Relaxed crystal structures

Mn3B (Cmcm), relaxed in r2SCAN:
{"group": "Cmcm", "cell": {"a": 2.998, "b": 8.318, "c": 6.904}, "sites": [["Mn", "4c", 0, 0.0691, 0.25], ["Mn", "8f", 0, 0.3597, 0.0588], ["B", "4c", 0, 0.7635, 0.25]]}

Mn3B (Pnma), relaxed in r2SCAN:
{"group": "Pnma", "cell": {"a": 5.616, "b": 6.945, "c": 4.433}, "sites": [["Mn", "4c", 0.0335, 0.25, 0.8755], ["Mn", "8d", 0.1868, 0.0589, 0.3599], ["B", "4c", 0.8943, 0.25, 0.4266]]}
